Relaxed structures from a DFT study of these cases:
- a Si dangling bond (backed by three O) with added F near the interface of SiO2 on Si(110)
- a Si dangling bond (backed by three O) near the interface of SiO2 on Si(110)

They can include metastable forms and reference structures, such as a clean host or a free molecule. Learned potentials proposed many of the starting structures, and made any amorphous part.

A periodic cell (FH6O73Si152, charge -1), relaxed in r2SCAN:
232
Lattice="10.8886 0 0 0 11.5491 0 -0.1241 0.8352 31.0585" pbc="T T T"
Si 1.522 4.11 0.526
Si 1.526 0.335 0.606
Si 7.928 2.164 0.629
Si 7.958 6.096 0.626
Si 1.444 7.916 0.634
Si 2.864 6.056 0.676
Si 2.736 9.882 0.693
Si 6.625 0.217 0.832
Si 2.918 2.223 0.772
Si 6.679 4.143 0.844
Si 6.673 8.041 0.843
Si 8.059 9.929 0.791
Si 9.507 2.205 2.431
Si 0.029 4.124 2.427
Si 9.521 6.051 2.437
Si 0.019 0.302 2.479
Si 0.001 7.969 2.525
Si 9.54 9.915 2.605
Si 4.067 6.05 2.697
Si 3.995 9.892 2.687
Si 5.347 0.259 2.764
Si 4.06 2.221 2.793
Si 5.407 4.134 2.779
Si 5.381 8 2.77
Si 8.188 2.201 4.446
Si 8.195 6.051 4.449
Si 1.294 0.287 4.497
Si 1.286 4.133 4.468
Si 1.296 7.971 4.515
Si 8.186 9.905 4.547
Si 6.821 0.276 4.573
Si 2.637 2.212 4.615
Si 6.841 4.13 4.593
Si 2.653 6.05 4.555
Si 6.831 7.977 4.59
Si 2.637 9.902 4.572
Si 10.858 0.279 6.448
Si 9.5 2.199 6.414
Si 10.851 4.13 6.421
Si 9.498 6.055 6.422
Si 5.426 0.279 6.474
Si 4.058 2.207 6.489
Si 5.435 4.127 6.484
Si 4.058 6.047 6.455
Si 5.428 7.973 6.484
Si 10.859 7.973 6.461
Si 4.056 9.901 6.463
Si 9.508 9.901 6.484
Si 8.137 2.2 8.348
Si 1.346 0.275 8.372
Si 6.774 0.275 8.4
Si 2.704 2.203 8.405
Si 1.338 4.126 8.351
Si 6.777 4.126 8.408
Si 2.708 6.048 8.383
Si 8.134 6.054 8.355
Si 1.347 7.972 8.382
Si 6.771 7.975 8.416
Si 2.709 9.898 8.4
Si 8.135 9.898 8.396
Si 4.056 2.199 10.33
Si 9.504 2.196 10.271
Si -0.027 4.127 10.276
Si 5.42 4.124 10.331
Si 4.06 6.049 10.313
Si 9.502 6.053 10.276
Si -0.014 7.972 10.313
Si 5.422 7.975 10.348
Si 4.057 9.896 10.339
Si 9.509 9.894 10.308
Si -0.02 11.82 10.297
Si 5.418 11.821 10.324
Si 2.681 2.196 12.238
Si 8.143 2.192 12.197
Si 1.33 4.13 12.207
Si 6.788 4.124 12.244
Si 2.7 6.051 12.231
Si 8.148 6.052 12.207
Si 8.161 9.893 12.237
Si 1.33 11.812 12.235
Si 6.789 11.808 12.234
Si 1.335 7.974 12.259
Si 6.786 7.981 12.276
Si 2.7 9.896 12.271
Si 4.07 2.178 14.134
Si 9.522 2.188 14.098
Si -0.024 4.119 14.131
Si 4.082 6.064 14.139
Si 9.501 6.056 14.128
Si 5.414 4.109 14.162
Si -0.017 7.971 14.199
Si 5.419 7.99 14.212
Si 4.037 9.898 14.226
Si 9.5 9.886 14.176
Si -0.02 11.811 14.167
Si 5.42 11.816 14.15
Si 8.213 2.194 16.029
Si 1.459 4.099 15.965
Si 8.076 6.046 15.996
Si 2.717 6.059 16.036
Si 2.773 2.158 16.079
Si 6.785 4.089 16.072
Si 8.082 9.899 16.061
Si 1.323 11.841 16.111
Si 6.787 11.848 16.059
Si 1.298 7.961 16.172
Si 6.705 7.982 16.195
Si 2.672 9.891 16.183
Si 9.503 5.931 17.82
Si 9.634 2.318 17.934
Si 0.175 4.183 17.87
Si 4.124 2.173 18.025
Si 5.459 4.105 18.037
Si 4.029 5.979 17.979
Si 10.684 7.951 18.03
Si 9.415 9.947 17.971
Si -0.05 11.807 18.049
Si 5.466 11.79 18.007
Si 5.287 7.931 18.168
Si 3.997 9.97 18.171
O 8.571 2.751 19.119
O 8.584 5.504 19.128
H 3.215 2.175 19.21
O 1.003 4.325 19.301
O 3.079 5.944 19.316
O 6.445 11.702 19.323
O 6.371 4.128 19.417
O 8.527 10.069 19.356
O 0.869 11.596 19.392
O 3.142 10.296 19.547
O 6.102 7.652 19.583
Si 7.961 4.129 19.73
Si 1.903 5.318 20.228
Si 0.284 7.918 20.328
Si 7.427 10.829 20.27
Si 1.778 10.664 20.372
O 1.082 9.259 20.744
O 1.025 6.546 20.799
H 9.844 7.952 20.959
Si 6.099 8.159 21.125
O 6.631 9.69 21.088
O 8.344 4.098 21.268
O 8.09 11.864 21.307
O 2.519 4.496 21.453
O 1.966 11.483 21.725
O 4.606 8.176 21.757
O 6.992 7.175 22.065
O 3.114 2.093 22.386
O 4.97 3.974 22.353
Si 3.376 3.676 22.532
Si 8.775 4.58 22.738
Si 7.716 0.825 22.805
O 6.588 1.979 22.769
O 9.196 6.15 22.787
Si 2.112 0.957 22.979
O 10.034 3.734 23.255
Si 8.108 7.26 23.267
O 0.739 1.683 23.441
Si 6.102 3.391 23.375
Si 4.419 8.339 23.372
O 8.406 8.85 23.422
O 9.037 1.353 23.513
O 7.404 4.332 23.587
O 7.073 11.161 23.614
O 3.194 9.274 23.744
Si 10.247 2.287 23.987
O 4.14 6.856 23.992
O 5.818 8.926 23.953
O 2.961 4.068 24.056
Si 7.231 9.684 24.201
O 2.735 11.744 24.247
O 0.772 9.924 24.629
Si 2.295 10.224 24.746
O 5.365 3.266 24.822
O 7.816 6.828 24.822
H 10.765 10.587 25.232
Si 3.927 3.815 25.343
Si 3.641 6.71 25.53
O 10.156 2.577 25.582
O 2.038 6.932 25.637
F 10.029 11.187 25.745
O 7.49 9.794 25.784
O 10.281 7.13 25.904
O 9.027 4.881 26.134
O 4.057 5.245 26.096
Si 8.804 6.481 26.063
H 6.698 12.204 26.217
O 3.284 2.707 26.311
O 2.884 10.026 26.276
O 4.409 7.859 26.359
Si 9.469 3.451 26.743
Si 0.812 7.077 26.67
Si 6.769 10.856 26.778
Si 4.064 9.286 27.059
O 5.298 10.299 27.083
O 8.142 2.794 27.421
O 8.124 7.047 27.419
O 1.365 1.356 27.572
O 1.026 8.342 27.641
Si 2.647 2.314 27.725
O 0.88 5.817 27.682
O 10.474 3.629 28.008
O 7.495 10.903 28.226
O 9.855 12.102 28.446
O 2.184 3.672 28.493
O 9.701 9.455 28.498
O 3.725 1.513 28.64
Si 0.801 4.511 28.59
O 3.816 8.853 28.62
O 7.392 4.955 28.735
Si 0.546 12.158 28.739
Si 7.465 3.356 28.775
Si 7.418 6.556 28.772
Si 0.38 9.216 28.805
O 5.939 2.847 28.87
O 5.904 7.129 28.873
O 1.126 10.652 28.913
Si 8.945 10.835 28.869
Si 4.743 7.983 29.615
Si 4.802 2.071 29.696
O 8.309 2.914 30.105
O 8.294 7 30.084
O 0.728 1.369 30.174
O 0.563 4.889 30.155
O 0.512 8.526 30.274
O 3.772 6.974 30.444
O 8.839 10.864 30.491
O 5.511 0.9 30.561
O 5.491 8.991 30.641
H 3.561 10.718 30.616
O 4.021 3.057 30.721
H 5.588 5.036 30.78

A periodic cell (FH6O73Si152, net moment 1 μB), relaxed in r2SCAN:
232
Lattice="10.8886 0 0 0 11.5491 0 -0.1241 0.8352 31.0585" pbc="T T T"
Si 1.472 0.301 0.362
Si 1.516 4.083 0.518
Si 7.935 2.149 0.628
Si 7.954 6.072 0.643
Si 1.434 7.879 0.642
Si 2.711 9.855 0.633
Si 2.895 2.164 0.718
Si 2.874 6.025 0.678
Si 6.621 0.204 0.845
Si 6.664 4.125 0.844
Si 6.647 8.01 0.894
Si 8.031 9.886 0.879
Si 0.042 0.275 2.377
Si 9.508 2.18 2.424
Si 0.031 4.098 2.424
Si 9.515 6.033 2.447
Si -0.006 7.946 2.533
Si 9.543 9.914 2.644
Si 4.051 6.021 2.707
Si 3.95 9.881 2.653
Si 5.325 0.23 2.763
Si 4.013 2.188 2.766
Si 5.386 4.087 2.771
Si 5.341 7.974 2.796
Si 1.271 0.272 4.441
Si 8.184 2.174 4.434
Si 8.178 6.027 4.446
Si 1.272 4.113 4.469
Si 1.287 7.957 4.518
Si 6.802 0.262 4.571
Si 2.624 2.183 4.609
Si 6.823 4.106 4.586
Si 2.64 6.021 4.562
Si 6.815 7.966 4.597
Si 2.627 9.886 4.563
Si 8.179 9.888 4.568
Si 10.854 0.26 6.419
Si 9.488 2.185 6.409
Si 10.84 4.11 6.421
Si 9.484 6.043 6.42
Si 5.419 0.264 6.479
Si 4.046 2.194 6.485
Si 5.428 4.107 6.483
Si 4.05 6.035 6.459
Si 5.419 7.959 6.492
Si 10.85 7.954 6.464
Si 4.043 9.893 6.458
Si 9.498 9.892 6.498
Si 8.135 2.185 8.35
Si 1.335 0.269 8.356
Si 6.767 0.267 8.403
Si 2.697 2.191 8.404
Si 1.328 4.119 8.352
Si 6.771 4.116 8.407
Si 2.702 6.035 8.387
Si 8.129 6.041 8.357
Si 1.338 7.965 8.385
Si 6.763 7.969 8.423
Si 2.702 9.888 8.398
Si 8.132 9.887 8.41
Si 4.051 2.195 10.33
Si 9.501 2.192 10.274
Si -0.029 4.12 10.282
Si 5.418 4.116 10.332
Si 4.056 6.046 10.318
Si 9.498 6.05 10.278
Si -0.016 7.966 10.319
Si 4.051 9.894 10.339
Si 9.507 9.891 10.318
Si -0.021 11.813 10.294
Si 5.415 11.815 10.329
Si 5.418 7.968 10.355
Si 2.682 2.194 12.242
Si 8.144 2.191 12.203
Si 1.33 4.13 12.213
Si 6.787 4.124 12.246
Si 2.701 6.049 12.238
Si 8.147 6.051 12.209
Si 8.16 9.893 12.246
Si 1.329 11.814 12.235
Si 6.787 11.81 12.239
Si 1.335 7.975 12.263
Si 6.784 7.983 12.282
Si 2.701 9.895 12.276
Si 4.072 2.184 14.138
Si 9.524 2.194 14.105
Si -0.021 4.123 14.139
Si 4.086 6.069 14.145
Si 9.504 6.061 14.127
Si 5.417 4.112 14.167
Si -0.014 7.975 14.204
Si 5.422 7.993 14.22
Si 4.04 9.905 14.231
Si 9.503 9.892 14.181
Si -0.017 11.815 14.171
Si 5.423 11.821 14.158
Si 8.218 2.204 16.038
Si 1.463 4.11 15.975
Si 2.723 6.068 16.044
Si 8.082 6.054 15.995
Si 2.777 2.167 16.083
Si 6.789 4.099 16.077
Si 8.086 9.908 16.066
Si 1.328 11.851 16.114
Si 6.791 11.858 16.066
Si 1.306 7.971 16.174
Si 6.712 7.991 16.203
Si 2.678 9.901 16.189
Si 9.512 5.948 17.818
Si 9.64 2.337 17.944
Si 0.185 4.199 17.885
Si 4.127 2.184 18.03
Si 5.46 4.116 18.041
Si 4.035 5.993 17.988
Si 10.694 7.967 18.028
Si 9.427 9.964 17.97
Si 5.472 11.803 18.015
Si -0.043 11.826 18.054
Si 5.296 7.944 18.177
Si 4.004 9.982 18.178
O 8.579 2.772 19.131
O 8.576 5.529 19.114
H 3.216 2.184 19.213
O 1.013 4.343 19.318
O 3.088 5.963 19.329
O 6.457 11.723 19.33
O 6.372 4.142 19.422
O 8.541 10.087 19.356
O 0.875 11.618 19.402
O 6.113 7.675 19.596
O 3.144 10.305 19.555
Si 7.963 4.155 19.726
Si 1.911 5.342 20.241
Si 0.288 7.939 20.325
Si 7.448 10.853 20.267
Si 1.782 10.681 20.374
O 1.03 6.572 20.806
O 1.076 9.283 20.761
H 9.844 7.971 20.95
Si 6.124 8.19 21.13
O 6.66 9.718 21.1
O 8.352 4.152 21.263
O 8.119 11.888 21.304
O 2.527 4.537 21.481
O 1.974 11.496 21.738
O 4.636 8.227 21.777
O 7.006 7.214 22.089
O 3.134 2.127 22.361
O 4.992 4.005 22.355
Si 3.399 3.711 22.542
Si 8.783 4.633 22.73
Si 7.743 0.852 22.797
O 6.659 2.041 22.76
O 9.223 6.197 22.798
Si 2.131 1.004 22.956
O 10.024 3.752 23.239
Si 8.128 7.3 23.282
O 0.759 1.718 23.439
Si 6.134 3.437 23.373
Si 4.45 8.369 23.387
O 8.416 8.896 23.435
O 9.087 1.305 23.537
O 7.417 4.401 23.585
O 7.059 11.202 23.602
O 3.209 9.312 23.737
Si 10.257 2.32 23.967
O 4.142 6.892 23.992
O 5.825 8.967 24.016
O 2.997 4.064 24.077
Si 7.242 9.735 24.212
O 2.752 11.797 24.241
O 0.834 9.96 24.608
O 5.41 3.286 24.82
O 7.84 6.87 24.836
Si 2.403 10.286 24.755
Si 3.978 3.829 25.362
H 0.323 10.289 25.367
Si 3.648 6.72 25.531
O 10.141 2.557 25.569
O 2.044 6.926 25.64
O 7.607 9.907 25.776
O 10.301 7.142 25.918
O 9.051 4.888 26.114
O 4.106 5.273 26.09
Si 8.823 6.489 26.074
O 2.899 10.057 26.286
O 3.376 2.744 26.364
O 4.401 7.88 26.357
H 6.809 12.252 26.39
Si 9.481 3.459 26.738
Si 0.83 7.054 26.696
Si 6.822 10.862 26.844
F 0.176 11.088 26.91
O 5.325 10.313 26.977
Si 4.093 9.305 27.06
O 8.153 2.809 27.415
O 8.137 7.044 27.43
O 1.417 1.415 27.486
O 1.043 8.327 27.649
O 0.896 5.796 27.695
Si 2.681 2.331 27.755
O 10.496 3.621 27.986
O 7.468 10.742 28.32
Si 0.498 11.953 28.38
O 2.223 3.691 28.528
Si 0.816 4.484 28.602
O 3.871 8.9 28.623
O 9.708 9.397 28.587
O 9.747 12.086 28.592
O 3.748 1.498 28.654
O 7.398 4.955 28.739
Si 7.484 3.355 28.779
Si 7.419 6.555 28.779
O 5.966 2.829 28.881
O 5.902 7.124 28.866
Si 0.4 9.165 28.854
Si 8.928 10.763 28.98
O 1.154 10.577 29.058
Si 4.756 7.986 29.619
Si 4.827 2.052 29.703
O 0.791 1.309 29.923
O 8.327 2.928 30.114
O 8.274 7.003 30.103
O 0.542 4.87 30.161
O 0.532 8.393 30.288
O 3.757 6.991 30.432
O 5.531 0.872 30.562
H 3.592 10.646 30.61
O 8.815 10.743 30.595
O 4.058 3.043 30.736
O 5.51 8.967 30.662
H 5.587 5.023 30.769

A periodic cell (FH6O73Si152, net moment 1 μB), relaxed in r2SCAN:
232
Lattice="10.8886 0 0 0 11.5491 0 -0.1241 0.8352 31.0585" pbc="T T T"
Si 1.516 4.142 0.529
Si 1.489 0.354 0.602
Si 7.911 2.19 0.624
Si 7.944 6.12 0.625
Si 2.861 6.088 0.677
Si 1.427 7.936 0.652
Si 2.716 9.903 0.693
Si 6.61 0.242 0.824
Si 2.896 2.238 0.763
Si 6.657 4.171 0.84
Si 8.054 9.954 0.788
Si 6.663 8.072 0.855
Si 9.491 2.23 2.428
Si 0.022 4.143 2.427
Si 9.504 6.07 2.439
Si 0.006 0.323 2.487
Si 10.872 7.985 2.534
Si 9.527 9.939 2.606
Si 4.064 6.072 2.696
Si 3.978 9.912 2.685
Si 5.336 0.271 2.76
Si 4.04 2.236 2.787
Si 5.395 4.143 2.78
Si 5.374 8.02 2.78
Si 8.179 2.213 4.443
Si 8.184 6.06 4.45
Si 1.283 0.304 4.499
Si 1.276 4.149 4.466
Si 1.284 7.986 4.517
Si 8.177 9.918 4.548
Si 6.807 0.293 4.57
Si 2.63 2.223 4.617
Si 6.827 4.144 4.597
Si 2.647 6.061 4.551
Si 6.821 7.994 4.598
Si 2.628 9.913 4.575
Si 9.49 2.212 6.412
Si 10.846 4.135 6.42
Si 9.488 6.065 6.423
Si 5.419 0.286 6.475
Si 10.851 0.284 6.451
Si 4.049 2.218 6.492
Si 5.428 4.133 6.49
Si 4.048 6.059 6.456
Si 5.421 7.98 6.491
Si 10.851 7.977 6.465
Si 4.046 9.913 6.465
Si 9.499 9.913 6.484
Si 1.336 0.283 8.375
Si 6.767 0.281 8.398
Si 2.699 2.204 8.41
Si 8.134 2.2 8.35
Si 1.329 4.133 8.351
Si 6.77 4.132 8.413
Si 2.702 6.049 8.385
Si 8.131 6.053 8.359
Si 1.336 7.979 8.387
Si 6.764 7.981 8.42
Si 2.703 9.899 8.402
Si 8.132 9.898 8.399
Si 4.051 2.2 10.333
Si 9.498 2.198 10.274
Si -0.029 4.122 10.279
Si 5.418 4.119 10.339
Si 4.054 6.051 10.316
Si 9.495 6.054 10.284
Si -0.018 7.967 10.32
Si 4.05 9.897 10.339
Si 9.503 9.896 10.312
Si -0.023 11.816 10.304
Si 5.415 11.816 10.324
Si 5.419 7.97 10.352
Si 2.683 2.187 12.245
Si 8.142 2.184 12.203
Si 1.328 4.125 12.209
Si 2.7 6.04 12.235
Si 8.146 6.042 12.216
Si 8.16 9.885 12.243
Si 1.327 11.81 12.24
Si 6.784 11.806 12.234
Si 6.783 4.12 12.255
Si 1.33 7.967 12.265
Si 6.783 7.977 12.28
Si 2.697 9.886 12.272
Si 4.068 2.174 14.142
Si 9.517 2.181 14.105
Si -0.023 4.106 14.132
Si 9.495 6.042 14.14
Si 4.082 6.053 14.143
Si 5.418 11.803 14.149
Si 5.418 4.096 14.181
Si -0.019 7.952 14.206
Si 5.421 7.974 14.214
Si 4.035 9.887 14.223
Si 9.502 9.877 14.18
Si -0.019 11.802 14.173
Si 8.216 2.18 16.041
Si 1.455 4.089 15.966
Si 2.726 6.037 16.043
Si 8.078 6.023 16.014
Si 2.778 2.148 16.091
Si 6.78 4.073 16.1
Si 8.085 9.883 16.061
Si 1.329 11.831 16.111
Si 6.787 11.837 16.051
Si 1.294 7.938 16.178
Si 6.713 7.966 16.192
Si 2.663 9.867 16.166
Si 9.636 2.303 17.95
Si 0.174 4.17 17.875
Si 9.495 5.915 17.852
Si 4.126 2.155 18.042
Si 4.038 5.954 17.992
Si 10.685 7.933 18.038
Si 9.425 9.935 17.967
Si -0.039 11.793 18.049
Si 5.447 11.757 17.981
Si 5.479 4.08 18.092
Si 3.995 9.926 18.135
Si 5.302 7.902 18.157
O 8.573 2.729 19.126
H 3.208 2.129 19.219
O 8.604 5.475 19.168
O 1.014 4.323 19.29
O 3.068 5.96 19.31
O 8.541 10.06 19.348
O 6.423 11.639 19.285
O 0.892 11.574 19.378
O 6.398 4.111 19.462
O 3.134 10.214 19.508
O 6.117 7.631 19.569
Si 7.993 4.098 19.797
Si 1.903 5.316 20.229
Si 0.279 7.91 20.343
Si 7.423 10.811 20.25
Si 1.801 10.635 20.352
O 1.024 6.541 20.802
O 1.065 9.258 20.763
H 9.834 7.937 20.964
Si 6.138 8.126 21.116
O 6.665 9.656 21.079
O 8.412 4.037 21.317
O 8.042 11.894 21.252
O 2.531 4.488 21.435
O 2.072 11.461 21.68
O 4.653 8.16 21.767
O 7.031 7.14 22.045
O 3.229 2.088 22.341
O 4.977 4.056 22.376
Si 3.397 3.684 22.519
Si 7.638 0.865 22.743
O 6.433 1.944 22.727
Si 8.852 4.462 22.829
O 9.216 6.07 22.834
Si 2.124 1.019 22.875
O 0.766 1.815 23.145
Si 8.142 7.202 23.256
O 8.89 1.524 23.41
Si 6.086 3.384 23.375
O 10.076 3.654 23.405
Si 4.482 8.332 23.378
O 8.456 8.806 23.384
O 7.081 11.133 23.535
O 7.417 4.263 23.609
O 3.293 9.335 23.732
O 2.936 4.043 24.038
O 4.119 6.873 23.997
O 5.879 8.887 23.989
Si 10.292 2.051 24.079
Si 7.293 9.674 24.145
O 2.631 11.802 24.216
O 0.864 9.793 24.567
H 0.214 10.518 24.645
Si 2.391 10.269 24.705
O 5.337 3.258 24.825
O 7.803 6.845 24.823
F 10.52 12.06 24.802
Si 3.895 3.802 25.328
Si 3.595 6.7 25.522
O 10.175 2.651 25.641
O 1.995 6.951 25.609
O 7.646 9.881 25.715
O 10.25 7.19 25.942
O 4.002 5.237 26.085
Si 8.774 6.522 26.08
O 8.995 4.94 26.208
H 6.749 12.233 26.221
O 3.25 2.707 26.314
O 2.892 10.07 26.251
O 4.347 7.842 26.378
Si 0.794 7.085 26.674
Si 6.817 10.86 26.718
Si 9.456 3.495 26.76
O 5.348 10.259 26.913
Si 4.077 9.302 27.022
O 8.116 2.829 27.429
O 8.073 7.114 27.42
O 1.348 1.351 27.593
O 1.048 8.35 27.649
Si 2.621 2.326 27.73
O 0.878 5.825 27.679
O 10.423 3.667 28.07
O 7.484 10.844 28.2
O 9.845 12.045 28.364
O 2.15 3.671 28.514
O 9.705 9.432 28.501
O 3.706 1.528 28.646
Si 0.775 4.529 28.601
O 3.859 8.965 28.607
Si 0.52 12.153 28.746
Si 7.444 3.397 28.773
O 7.368 4.999 28.761
Si 7.393 6.599 28.773
Si 0.386 9.205 28.821
O 5.917 2.888 28.879
O 5.88 7.171 28.891
O 1.113 10.652 28.938
Si 8.928 10.803 28.863
Si 4.731 8.048 29.612
Si 4.787 2.095 29.691
O 8.287 2.944 30.107
O 8.273 7.047 30.087
O 0.64 1.356 30.19
O 0.56 4.938 30.166
O 0.506 8.519 30.29
O 3.727 7.054 30.421
O 8.825 10.882 30.479
O 5.502 0.921 30.554
H 3.54 10.746 30.617
O 4.008 3.072 30.729
O 5.477 9.033 30.662
H 5.554 5.063 30.787

A periodic cell (FH6O73Si152, charge -1), relaxed in r2SCAN:
232
Lattice="10.8886 0 0 0 11.5491 0 -0.1241 0.8352 31.0585" pbc="T T T"
Si 1.52 4.134 0.536
Si 1.492 0.344 0.612
Si 7.91 2.184 0.631
Si 7.944 6.112 0.63
Si 2.86 6.081 0.684
Si 1.43 7.927 0.659
Si 2.716 9.896 0.701
Si 6.614 0.232 0.828
Si 2.894 2.231 0.77
Si 6.66 4.161 0.846
Si 8.052 9.945 0.794
Si 6.667 8.06 0.859
Si 9.494 2.22 2.432
Si 0.021 4.137 2.432
Si 9.507 6.06 2.442
Si 0.004 0.317 2.491
Si 10.871 7.979 2.537
Si 9.529 9.929 2.609
Si 4.066 6.06 2.7
Si 3.982 9.902 2.691
Si 5.337 0.266 2.762
Si 4.044 2.225 2.79
Si 5.395 4.138 2.784
Si 5.372 8.013 2.781
Si 8.179 2.208 4.448
Si 1.285 0.294 4.503
Si 1.278 4.139 4.471
Si 8.183 6.055 4.453
Si 1.287 7.976 4.52
Si 8.175 9.913 4.55
Si 6.81 0.283 4.572
Si 2.629 2.219 4.618
Si 6.83 4.133 4.598
Si 2.645 6.056 4.553
Si 6.823 7.984 4.598
Si 2.626 9.909 4.576
Si 9.493 2.202 6.416
Si 10.844 4.132 6.423
Si 9.49 6.056 6.425
Si 5.418 0.281 6.474
Si 10.85 0.281 6.453
Si 4.051 2.209 6.492
Si 5.427 4.129 6.489
Si 4.051 6.049 6.455
Si 5.42 7.975 6.488
Si 10.85 7.974 6.465
Si 4.048 9.903 6.464
Si 9.501 9.903 6.485
Si 1.34 0.272 8.373
Si 6.768 0.272 8.397
Si 2.698 2.2 8.407
Si 8.13 2.198 8.35
Si 1.332 4.123 8.351
Si 6.771 4.123 8.412
Si 2.702 6.045 8.383
Si 8.128 6.05 8.359
Si 1.34 7.968 8.383
Si 6.765 7.972 8.418
Si 2.702 9.895 8.399
Si 8.129 9.896 8.396
Si 4.053 2.191 10.33
Si 9.499 2.189 10.271
Si -0.031 4.119 10.275
Si 5.416 4.116 10.336
Si 4.056 6.042 10.313
Si 9.497 6.045 10.28
Si -0.019 7.964 10.314
Si 5.418 7.967 10.348
Si 4.053 9.887 10.335
Si 9.506 9.886 10.307
Si -0.025 11.813 10.298
Si 5.413 11.813 10.32
Si 2.679 2.185 12.238
Si 8.14 2.18 12.197
Si 1.328 4.117 12.204
Si 6.785 4.111 12.25
Si 2.698 6.037 12.23
Si 8.145 6.038 12.212
Si 8.16 9.88 12.235
Si 1.329 11.801 12.233
Si 6.787 11.795 12.226
Si 1.332 7.959 12.258
Si 6.785 7.968 12.273
Si 2.696 9.883 12.264
Si 4.07 2.164 14.133
Si 9.519 2.172 14.098
Si -0.025 4.101 14.127
Si 4.083 6.045 14.137
Si 9.497 6.034 14.136
Si 5.417 11.8 14.139
Si 5.416 4.092 14.172
Si -0.021 7.948 14.198
Si 5.419 7.971 14.206
Si 4.037 9.879 14.213
Si 9.504 9.868 14.171
Si -0.02 11.796 14.164
Si 8.214 2.174 16.033
Si 1.458 4.078 15.959
Si 2.724 6.032 16.037
Si 8.078 6.02 16.011
Si 6.787 11.829 16.042
Si 2.778 2.143 16.08
Si 6.783 4.066 16.09
Si 8.082 9.879 16.051
Si 1.33 11.823 16.103
Si 1.296 7.929 16.168
Si 6.713 7.958 16.184
Si 2.662 9.861 16.157
Si 9.498 5.904 17.845
Si 9.639 2.295 17.939
Si 0.174 4.163 17.863
Si 4.129 2.149 18.03
Si 4.041 5.944 17.981
Si 10.683 7.928 18.028
Si 9.424 9.927 17.954
Si -0.041 11.786 18.038
Si 5.444 11.751 17.969
Si 5.482 4.074 18.078
Si 5.299 7.896 18.147
Si 3.995 9.92 18.124
O 8.582 2.72 19.125
H 3.214 2.131 19.21
O 8.61 5.468 19.168
O 1.014 4.311 19.283
O 3.076 5.946 19.308
O 8.541 10.053 19.34
O 6.414 11.628 19.283
O 0.886 11.566 19.374
O 6.401 4.1 19.452
O 3.136 10.213 19.503
O 6.112 7.622 19.566
Si 7.995 4.089 19.786
Si 1.904 5.306 20.217
Si 7.421 10.801 20.238
Si 0.281 7.901 20.325
Si 1.799 10.627 20.34
O 1.027 6.533 20.793
O 1.07 9.247 20.756
H 9.841 7.928 20.96
Si 6.137 8.117 21.108
O 6.67 9.646 21.078
O 8.037 11.883 21.247
O 8.403 4.027 21.313
O 2.524 4.479 21.432
O 2.065 11.45 21.676
O 4.654 8.156 21.767
O 7.025 7.131 22.046
O 3.222 2.079 22.338
O 4.971 4.044 22.372
Si 3.389 3.675 22.512
Si 7.633 0.853 22.735
O 6.426 1.93 22.725
Si 8.845 4.45 22.821
O 9.211 6.058 22.831
Si 2.118 1.007 22.869
O 0.76 1.803 23.147
Si 8.139 7.191 23.253
O 8.884 1.518 23.402
Si 6.08 3.372 23.37
O 10.07 3.644 23.402
Si 4.482 8.324 23.376
O 8.455 8.794 23.383
O 7.082 11.123 23.534
O 7.412 4.25 23.605
O 3.293 9.326 23.733
O 2.931 4.034 24.034
O 4.116 6.865 23.994
O 5.878 8.878 23.992
Si 10.284 2.041 24.076
Si 7.294 9.664 24.143
O 2.628 11.792 24.212
O 0.865 9.786 24.574
Si 2.393 10.261 24.707
H 0.215 10.51 24.651
O 5.331 3.247 24.821
O 7.803 6.834 24.822
F 10.506 12.047 24.797
Si 3.89 3.792 25.324
Si 3.591 6.691 25.519
O 10.168 2.639 25.639
O 1.991 6.943 25.607
O 7.651 9.871 25.712
O 10.248 7.181 25.941
O 3.997 5.227 26.079
Si 8.773 6.512 26.082
O 8.996 4.929 26.205
H 6.748 12.22 26.218
O 3.245 2.696 26.309
O 2.899 10.064 26.251
O 4.344 7.832 26.375
Si 0.792 7.077 26.675
Si 6.822 10.848 26.718
Si 9.454 3.485 26.762
O 5.354 10.243 26.911
Si 4.08 9.29 27.025
O 8.117 2.819 27.432
O 8.071 7.104 27.42
O 1.348 1.344 27.594
O 1.049 8.342 27.648
Si 2.622 2.318 27.731
O 0.876 5.816 27.676
O 10.427 3.658 28.067
O 7.49 10.837 28.197
O 9.848 12.037 28.37
O 2.153 3.666 28.507
O 9.709 9.425 28.496
O 3.711 1.521 28.641
Si 0.777 4.521 28.605
O 3.862 8.953 28.607
O 7.367 4.989 28.749
Si 7.442 3.387 28.777
Si 7.392 6.588 28.777
Si 0.39 9.197 28.824
Si 0.524 12.146 28.753
O 5.914 2.881 28.875
O 5.879 7.161 28.887
O 1.117 10.644 28.93
Si 8.931 10.794 28.869
Si 4.733 8.038 29.619
Si 4.787 2.087 29.695
O 8.285 2.934 30.108
O 8.274 7.033 30.087
O 0.647 1.348 30.192
O 0.564 4.931 30.166
O 0.509 8.515 30.291
O 3.728 7.045 30.422
O 8.825 10.866 30.481
O 5.506 0.915 30.552
H 3.536 10.731 30.621
O 4.001 3.062 30.725
O 5.484 9.026 30.658
H 5.56 5.058 30.789
